Relaxed structures: amorphous Ta50Bi45Ge5 oxide

A learned potential made each cell by melting and quenching, and DFT then relaxed it at 0 K.

A cell of the glass, with its volume free (Bi15Ge2O69Ta17), relaxed in r2SCAN+rVV10:
103
Lattice="11.4942 0 0 0 11.4942 0 0 0 11.4942" pbc="T T T"
O 8.271 1.695 0.042
O 7.141 7.502 0.199
Ge 5.628 8.416 0.23
O 4.155 7.437 0.346
O 5.477 0.586 0.374
Bi 11.082 6.39 0.505
O 8.509 9.99 0.543
O 2.466 0.685 0.648
O 7.323 4.231 0.566
O 1.752 7.245 0.815
O 10.744 11.438 0.937
O 10.46 8.38 1.163
Ta 4.041 11.223 1.252
O 9.156 6.065 1.51
O 5.726 9.716 1.493
Bi 4.895 3.09 1.587
Bi 8.402 8.192 2.004
Bi 9.135 0.498 2.195
Ta 8.333 4.417 2.207
O 9.762 3.225 2.339
Bi 3.364 6.723 2.383
O 4.226 1.248 2.527
O 0.229 5.922 2.595
O 3.559 4.551 2.704
O 5.499 7.476 2.744
O 6.972 3.104 2.865
O 3.711 10.108 2.864
O 9.284 10.023 3.135
Ge 5.148 9.113 3.292
O 10.757 0.695 3.698
O 7.994 5.374 3.778
Bi 11.128 2.813 4.022
Ta 0.257 6.526 4.308
O 6.185 10.099 4.343
O 1.261 8.313 4.408
O 4.627 2.899 4.521
O 10.172 7.633 4.61
O 1.989 2.793 4.697
O 2.135 5.889 4.688
Bi 10.675 10.121 4.655
Bi 4.582 0.685 4.786
Ta 3.188 4.19 4.8
O 4.169 8.22 4.814
Bi 6.689 3.512 4.985
O 4.93 5.412 4.97
O 10.897 5.114 5.229
O 9.396 2.586 5.268
O 7.078 7.838 5.312
O 6.533 1.378 5.472
Bi 8.912 6.079 5.75
Ta 5.399 6.954 5.925
Ta 2.435 8.127 5.915
O 8.842 10.263 5.889
Ta 7.023 9.616 6.172
O 2.622 9.714 6.717
O 3.011 4.131 6.768
O 5.841 10.956 6.799
O 4.108 1.233 6.913
O 3.678 6.879 6.887
O 0.95 7.249 6.936
O 10.509 0.58 7.044
Ta 9.445 2.338 7.149
O 6.558 5.925 7.081
O 5.648 3.195 7.208
O 8.201 3.808 7.228
O 5.668 8.532 7.244
Bi 2.14 2.055 7.351
O 11.19 3.117 7.514
Ta 6.086 1.342 7.574
O 8.055 0.933 7.715
O 9.413 6.96 7.739
O 10.866 9.294 7.74
Ta 9.588 10.644 7.887
O 7.927 9.584 8.033
Ta 6.465 4.489 8.411
Ta 11.156 7.411 8.432
Bi 2.868 5.549 8.514
Bi 4.376 9.892 8.534
O 11.277 5.464 8.95
O 5.54 0.467 9.128
O 1.764 3.481 9.124
O 4.862 5.125 9.128
O 2.562 0.971 9.236
O 9.561 2.577 9.209
O 6.84 2.784 9.401
Bi 7.874 7.549 9.44
O 3.373 8.076 9.356
Ta 11.222 3.643 9.45
O 7.795 5.19 9.603
O 0.991 7.481 9.786
O 9.808 10.87 9.759
O 9.923 8.044 10.051
O 5.912 9.302 10.188
Ta 8.29 3.338 10.636
Bi 7.118 11.393 10.649
Ta 2.196 1.968 10.778
O 0.394 2.503 10.936
O 9.991 4.242 10.938
Ta 2.343 8.414 10.921
O 0.811 9.661 11.001
O 3.443 3.204 11.378
O 3.47 9.936 11.383
Ta 10.466 9.943 11.371

A cell of the glass, with its volume free (Bi15GeO67Ta17), relaxed in r2SCAN+rVV10:
100
Lattice="11.5231 0 0 0 11.5231 0 0 0 11.5231" pbc="T T T"
O 7.278 1.203 0.293
O 5.548 10.297 0.397
O 4.344 0.902 0.45
O 4.444 4.147 0.521
O 9.642 3.057 0.574
O 11.228 0.56 0.746
Ta 9.398 0.951 0.771
O 8.92 10.631 0.757
O 1.108 8.139 1.046
Bi 1.731 1.184 1.054
O 2.716 10.421 1.24
Ta 5.978 0.476 1.4
Ta 3.535 5.507 1.388
O 4.817 6.918 1.42
O 9.579 5.783 1.84
Bi 11.079 4.167 1.891
O 8.149 8.318 1.979
O 6.036 2.558 2.166
O 1.934 4.876 2.332
Ta 2.138 8.974 2.36
O 8.864 1.426 2.493
O 6.98 10.741 2.509
O 3.101 2.382 2.834
O 0.646 2.034 2.869
O 2.769 7.171 3.026
O 6.958 5.843 3.096
Ta 8.619 6.753 3.063
O 0.791 9.766 3.246
O 5.087 0.674 3.294
O 4.288 4.846 3.413
Ta 4.8 2.931 3.538
Ta 8.248 9.78 3.466
O 3.762 9.587 3.63
Bi 8.284 3.087 3.655
O 9.778 10.798 3.728
O 10.307 3.721 3.762
Bi 5.353 7.076 3.798
O 9.862 8.198 3.806
Ta 1.988 5.701 4.152
O 0.271 6.247 4.183
Ta 1.769 2.116 4.365
O 7.301 8.242 4.433
O 2.119 0.095 4.522
Ta 3.979 11.23 4.48
O 1.731 3.928 4.933
O 9.117 5.999 4.867
O 6.043 3.09 4.998
Bi 11.455 10.611 5.03
O 3.76 1.927 5.142
O 7.502 10.664 5.134
O 8.91 1.894 5.342
Ta 10.425 7.227 5.473
O 0.586 8.508 5.621
O 0.407 1.598 5.673
O 2.755 6.413 5.784
Ge 8.079 0.514 6.078
O 5.633 6.883 6.056
O 4.572 10.935 6.202
Bi 10.739 3.172 6.423
O 9.425 8.466 6.437
Bi 7.305 8.402 6.717
Bi 5.275 2.443 6.973
O 11.447 6.412 6.956
O 3.379 8.485 6.98
O 9.354 11.213 7.01
Ta 1.466 7.568 7.128
O 6.866 1.038 7.189
Ta 4.307 6.654 7.423
O 4.457 4.765 7.659
O 7.972 6.61 7.792
Bi 3.121 10.435 7.795
O 9.736 2.146 8.013
O 0.669 3.072 8.183
O 2.488 6.475 8.433
O 1.159 8.9 8.368
O 0.34 0.333 8.517
O 3.236 2.105 8.497
Ta 10.009 0.224 8.724
O 5.25 7.336 8.842
Ta 1.539 1.731 9.185
O 4.606 10.549 9.271
O 5.547 3.13 9.643
Bi 3.685 4.076 9.612
O 8.168 4.209 9.623
Ta 8.23 6.205 9.583
O 9.808 10.147 9.647
Bi 10.144 3.477 9.928
O 9.996 6.177 10.058
O 2.323 0.161 10.304
O 9.49 1.295 10.267
O 7.923 8.053 10.367
Bi 1.554 7.606 10.498
O 1.309 2.637 10.816
O 6.642 5.863 10.807
O 3.313 8.781 10.774
Bi 5.725 7.855 11.037
Ta 3.849 10.675 11.035
Bi 6.656 3.667 11.348
O 2.664 5.968 11.319
Bi 9.612 8.883 11.409

A cell of the glass, with its volume free (Bi15Ge2O69Ta17), relaxed in r2SCAN+rVV10:
103
Lattice="11.6359 0 0 0 11.6359 0 0 0 11.6359" pbc="T T T"
Bi 11.336 2.702 0.089
Bi 5.889 3.005 0.117
O 3.791 2.835 0.2
Bi 1.607 10.819 0.399
O 1.31 8.073 0.64
Ge 8.798 11.352 0.638
Ta 9.061 5.103 0.666
O 4.093 7.604 0.882
O 9.025 9.603 0.912
Ta 5.588 6.535 1.09
O 7.172 5.008 1.168
O 2.46 5.172 1.194
O 10.97 5.013 1.267
O 9.228 7.071 1.386
O 11.52 10.811 1.691
O 2.137 0.525 2.085
Ta 2.562 8.013 2.114
O 8.708 0.557 2.166
O 6.449 2.724 2.166
O 5.1 0.333 2.435
O 3.313 9.731 2.394
O 6.429 7.419 2.568
O 8.951 4.515 2.718
O 5.243 5.093 2.723
Bi 10.489 8.794 2.651
O 11.407 2.743 2.886
Ta 7.032 4.448 3.231
Ta 10.906 4.449 3.182
Bi 3.026 4.593 3.235
O 1.129 8.547 3.263
Ta 3.547 11.487 3.301
Bi 0.311 0.427 3.442
Bi 6.961 0.99 3.392
O 3.229 6.755 3.367
O 0.868 5.37 3.709
O 8.647 8.664 3.846
O 2.994 1.449 4.346
Ta 7.131 7.802 4.263
O 10.828 10.274 4.328
O 5.694 9.069 4.45
O 7.31 3.089 4.496
O 7.285 5.86 4.544
O 1.802 10.751 4.594
O 10.315 4.771 4.989
O 11.088 7.712 5.015
O 4.43 11.039 5.016
Ta 0.722 9.208 5.2
O 2.884 5.149 5.529
O 7.562 10.816 5.542
O 2.017 7.928 5.747
Bi 0.497 6.022 5.831
Bi 4.014 7.106 5.766
Ta 5.841 10.13 6.122
O 10.55 2.288 6.302
O 6.961 8.203 6.282
Bi 3.244 0.791 6.365
Bi 8.79 3.818 6.429
Bi 9.467 11.401 6.41
O 3.975 2.735 6.718
O 5.484 0.496 6.85
O 8.248 1.397 7.043
O 5.194 5.171 6.992
O 4.402 9.125 7.037
O 0.144 9.68 6.986
Ta 3.429 4.394 7.341
O 1.48 3.796 7.451
O 3.138 6.506 7.688
Ge 6.636 1.519 7.753
Ta 11.497 2.918 7.825
O 9.396 8.423 7.819
O 6.791 3.236 7.932
O 10.373 4.418 7.879
O 7.853 6.167 7.931
O 0.493 0.964 8.009
O 6.759 10.035 7.98
Ta 7.533 8.011 8.091
O 9.89 10.931 8.589
Ta 11.036 8.994 8.678
O 0.614 7.576 8.783
Bi 6.174 5.142 8.873
O 5.738 7.432 8.877
Bi 3.69 8.12 9.014
O 3.775 4.146 9.23
O 6.448 0.843 9.36
Ta 11.218 0.348 9.568
O 10.796 2.343 9.59
O 0.459 10.254 9.811
O 7.766 9.016 9.93
Ta 6.499 10.617 9.882
O 4.82 10.105 10.175
O 2.705 6.312 10.404
O 10.31 8.344 10.434
O 1.177 3.982 10.664
O 8.901 6.124 10.705
Bi 0.617 6.608 10.79
O 0.931 0.897 10.958
Ta 2.978 4.459 11.108
O 9.937 0.425 11.161
Ta 8.678 7.982 11.414
O 5.006 5.077 11.498
O 9.193 3.411 11.583
O 6.781 7.429 11.613
O 7.183 11.249 11.574

A cell of the glass, with its volume free (Bi16Ge2O68Ta16), relaxed in r2SCAN+rVV10:
102
Lattice="11.5719 0 0 0 11.5719 0 0 0 11.5719" pbc="T T T"
O 0.373 7.161 0.362
Bi 10.537 0.101 0.61
O 3.732 6.102 0.565
O 1.271 4.43 0.708
O 8.567 4.449 0.812
Ta 5.618 6.497 0.943
O 4.067 3.399 1.124
O 6.57 10.458 1.12
O 4.028 11.211 1.106
Bi 6.674 3.096 1.348
Bi 10.753 3.846 1.295
O 9.428 7.795 1.464
O 8.301 1.356 1.587
Ta 2.803 4.639 1.685
Ta 4.768 9.425 1.664
O 3.079 8.641 1.972
O 0.057 9.524 1.999
Ta 11.185 7.61 2.074
O 5.867 7.942 2.243
O 0.215 0.64 2.308
O 6.161 5.367 2.331
O 10.806 5.695 2.412
Ta 7.451 11.485 2.451
O 8.944 10.411 2.643
O 5.871 1.264 2.763
Bi 3.81 0.732 3.12
Bi 8.469 6.091 3.06
O 3.227 5.923 3.19
O 2.238 3.663 3.266
Ge 0.421 10.739 3.253
O 4.714 10.274 3.46
O 0.888 7.542 3.659
O 10.082 7.687 3.868
O 2.017 10.534 3.978
O 8.923 4.155 4.086
Bi 2.841 8.336 4.188
O 7.092 11.076 4.38
O 10.896 10.567 4.642
O 4.494 3.259 4.688
Ta 3.239 4.613 4.67
Bi 6.637 2.906 4.832
O 7.729 7.02 4.92
Bi 9.007 9.394 4.905
O 5.578 8.417 5.052
O 4.511 0.378 5.337
O 9.477 1.792 5.263
Ta 11.346 7.169 5.381
Ta 5.645 10.273 5.384
O 4.18 6.118 5.574
Ta 9.881 3.645 5.658
O 10.814 5.413 5.701
O 6.491 4.792 5.802
Ta 6.095 6.615 5.82
O 0.046 2.846 6.072
O 1.986 4.527 6.061
O 1.479 7.535 6.137
Bi 10.848 0.56 6.386
O 10.291 8.26 6.388
O 2.449 1.758 6.582
O 6.747 1.866 6.63
O 3.96 9.791 6.56
Ta 3.329 0.065 6.93
O 9.223 10.761 6.881
O 6.643 10.203 6.997
O 8.7 3.758 7.096
Ta 1.458 3.137 7.463
O 6.132 7.172 7.594
Bi 2.486 6.296 7.815
O 1.744 11.057 7.885
O 9.791 1.549 8.23
Ta 7.591 2.48 8.198
O 4.35 0.42 8.352
O 11.47 4.043 8.358
O 2.695 4.102 8.521
Bi 5.247 8.903 8.502
Ta 8.258 10.724 8.523
O 6.238 3.53 8.847
O 0.874 1.772 8.895
O 7.301 0.711 8.999
O 3.764 7.352 9.239
O 7.332 9.244 9.348
O 1.003 6.774 9.385
Ta 10.636 2.756 9.469
Ta 1.917 0.109 9.74
O 8.757 3.164 9.773
O 9.502 10.649 9.864
O 3.071 10.176 10.085
O 9.694 7.22 10.198
Bi 4.5 3.523 10.314
Bi 8.111 5.255 10.422
O 3.181 1.329 10.529
Ge 11.253 6.421 10.456
Bi 5.002 0.103 10.763
O 10.677 4.744 10.754
O 0.625 11.135 10.899
Bi 2.709 8.117 10.98
O 5.867 2.043 11.173
O 10.931 2.045 11.225
O 6.022 4.838 11.309
Bi 8.517 8.776 11.286
O 7.172 7.076 11.515
O 4.831 8.501 11.493

A cell of the glass, with its volume free (Bi15GeO67Ta17), relaxed in r2SCAN+rVV10:
100
Lattice="11.4653 0 0 0 11.4653 0 0 0 11.4653" pbc="T T T"
O 6.961 7.254 0.067
Ta 2.789 9.203 0.138
O 2.911 11.108 0.347
Bi 5.442 11.231 0.335
O 2.697 7.198 0.405
O 8.053 4.03 0.486
O 5.324 4.043 0.775
O 11.092 4.916 0.8
O 4.604 8.959 0.883
O 8.776 0.095 1.215
O 9.373 6.914 1.218
O 0.254 0.113 1.332
Ta 2.078 1.201 1.27
Bi 8.826 9.364 1.358
O 1.008 2.798 1.548
O 3.789 1.955 1.617
Bi 10.14 1.583 1.939
O 2.873 5.181 1.866
Bi 5.649 7.254 1.882
O 1.877 8.976 1.979
Ta 10.349 5.794 2.347
Ta 2.258 6.865 2.283
O 10.658 9.328 2.433
Bi 4.443 3.655 2.714
Ta 0.71 10.343 2.922
O 2.057 0.33 2.957
O 9.428 4.329 3.042
O 0.564 6.453 3.026
O 6.937 8.452 3.057
O 6.383 2.788 3.37
O 3.666 7.378 3.398
O 9.511 6.938 3.849
O 6.841 5.899 3.919
O 4.489 10.845 4.028
O 11.028 11.389 4.137
O 8.976 1.827 4.269
O 0.379 2.535 4.498
Bi 7.867 3.807 4.474
Ta 7.877 7.412 4.461
O 1.592 9.522 4.538
Bi 5.466 0.958 4.916
O 3.522 2.242 4.857
Bi 3.725 9.124 5.024
Ta 10.493 1.383 5.288
O 8.326 9.141 5.303
Ta 1.895 2.604 5.707
O 1.856 4.398 6.01
O 6.481 10.738 6.246
O 7.949 6.747 6.34
Bi 0.291 8.992 6.297
O 9.579 0.029 6.453
O 0.732 1.133 6.533
O 9.858 2.831 6.573
O 10.878 6.957 6.675
Ta 8.3 10.264 6.846
O 5.745 3.725 6.864
O 4.646 7.275 6.855
O 2.136 8.224 6.96
O 4.904 1.17 7.179
O 3.907 10.083 7.269
O 2.551 2.452 7.667
Ta 9.331 6.887 7.718
Bi 6.048 5.813 7.797
O 9.362 8.959 7.83
Ta 4.453 2.949 7.972
Ta 5.502 10.987 8.075
O 9.135 5.038 8.163
Bi 1.528 5.298 8.158
Ta 3.727 8.245 8.205
Ta 9.7 3.089 8.421
O 3.769 4.777 8.362
O 0.301 10.018 8.393
O 5.78 9.093 8.523
O 7.491 11.141 8.462
Bi 1.176 0.732 8.683
O 10.573 1.365 8.816
O 2.564 6.912 9.144
O 7.767 7.334 9.061
O 8.137 2.617 9.333
O 11.151 3.878 9.364
O 10.595 7.122 9.361
O 5.033 7.178 9.603
O 5.073 2.771 9.675
Ta 11.003 8.921 9.738
O 4.933 0.062 9.758
O 3.341 9.311 9.83
O 6.652 4.893 9.858
Ge 6.507 8.262 10.024
Bi 8.696 0.585 10.373
O 1.784 4.576 10.357
Bi 3.692 5.569 10.656
O 9.653 9.667 10.744
O 1.506 1.828 10.777
Bi 8.57 5.831 10.837
O 6.884 9.802 10.93
Ta 6.578 3.355 11.013
O 0.902 8.971 10.95
Ta 0.417 3.442 11.215
O 6.855 1.444 11.319
O 10.259 2.33 11.355

A cell of the glass, with its volume free (Bi15Ge2O69Ta17), relaxed in r2SCAN+rVV10:
103
Lattice="11.714 0 0 0 11.714 0 0 0 11.714" pbc="T T T"
O 2.455 6.34 0.3
O 11.486 0.643 0.392
Ta 0.999 2.227 0.359
O 5.083 11.225 0.57
Bi 1.247 10.439 0.774
O 2.324 0.751 0.956
O 2.294 3.529 0.959
O 4.421 8.32 0.985
O 4.556 5.167 1.2
Ta 5.973 3.82 1.284
O 9.564 10.535 1.323
O 4.793 2.356 1.471
Ta 2.554 5.241 1.906
O 7.156 5.358 1.962
O 0.638 5.231 2.216
O 7.609 8.182 2.174
O 0.21 2.369 2.347
O 9.678 4.215 2.37
O 2.461 9.754 2.453
Ta 8.758 9.596 2.69
Ge 11.357 3.927 2.839
O 6.908 3.064 2.873
Ge 6.896 6.804 2.944
Ta 3.867 8.62 2.912
O 2.908 6.815 2.96
O 5.209 9.818 3.389
O 3.415 4.303 3.451
O 5.321 7.119 3.504
Ta 8.214 4.258 3.557
O 10.049 8.802 3.671
O 7.994 10.734 3.941
Bi 0.572 0.588 4.24
Bi 3.809 2.313 4.31
O 7.776 6.006 4.31
O 11.255 4.088 4.565
Bi 6.018 11.314 4.712
O 3.22 8.604 4.844
O 1.677 2.472 4.941
O 10.436 1.207 5
O 8.686 3.287 5.007
Bi 3.963 5.768 5.049
O 0.194 10.035 5.317
O 1.861 5.523 5.4
O 4.786 3.63 5.633
O 2.091 11.59 5.66
Ta 0.914 4.089 5.899
Bi 10.009 9.291 5.897
Ta 2.003 9.493 5.953
O 7.164 1.434 6.069
Ta 9.055 1.701 6.222
O 4.415 1.128 6.31
O 10.581 7.33 6.318
O 6.185 10.109 6.372
O 1.389 8.194 7.051
O 9.395 0.017 7.229
O 11.407 4.796 7.191
O 8.637 5.516 7.208
Ta 5.656 2.22 7.319
Bi 6.606 6.106 7.365
O 0.193 1.138 7.511
O 1.915 3.387 7.454
O 3.829 5.61 7.519
O 2.985 10.152 7.514
O 9.45 2.785 7.631
Bi 2.46 0.612 7.705
O 6.647 3.849 7.681
Ta 10.249 6.257 7.799
O 10.691 9.606 8.14
Bi 6.703 10.497 8.377
Ta 10.868 11.566 8.531
O 6.376 1.095 8.588
O 4.237 2.818 8.566
O 6.56 8.091 8.567
Ta 3.165 4.405 8.702
O 9.047 7.638 8.783
Bi 11.659 3.035 9.009
O 0.953 10.973 9.074
O 11.469 7.168 9.19
Bi 1.971 8.966 9.173
Bi 8.129 3.776 9.365
O 7.172 5.727 9.401
O 10.107 4.982 9.546
O 4.865 10.612 9.482
O 1.478 4.909 9.592
O 10.324 1.285 9.709
Ta 10.357 8.717 9.932
O 4.089 7.979 10.148
O 4.187 5.107 10.189
Ta 7.426 7.564 10.224
O 9.787 10.622 10.176
O 1.662 2.055 10.29
O 6.67 9.227 10.905
Bi 0.04 5.707 10.968
O 0.198 8.862 10.993
O 2.82 10.141 11.073
O 9.102 7.953 11.194
Ta 4.796 9.73 11.182
O 6.797 3.426 11.449
O 11.418 3.51 11.442
Ta 4.334 6.574 11.369
Bi 4.082 1.231 11.529
O 6.252 6.699 11.488
Bi 9.475 0.478 11.634
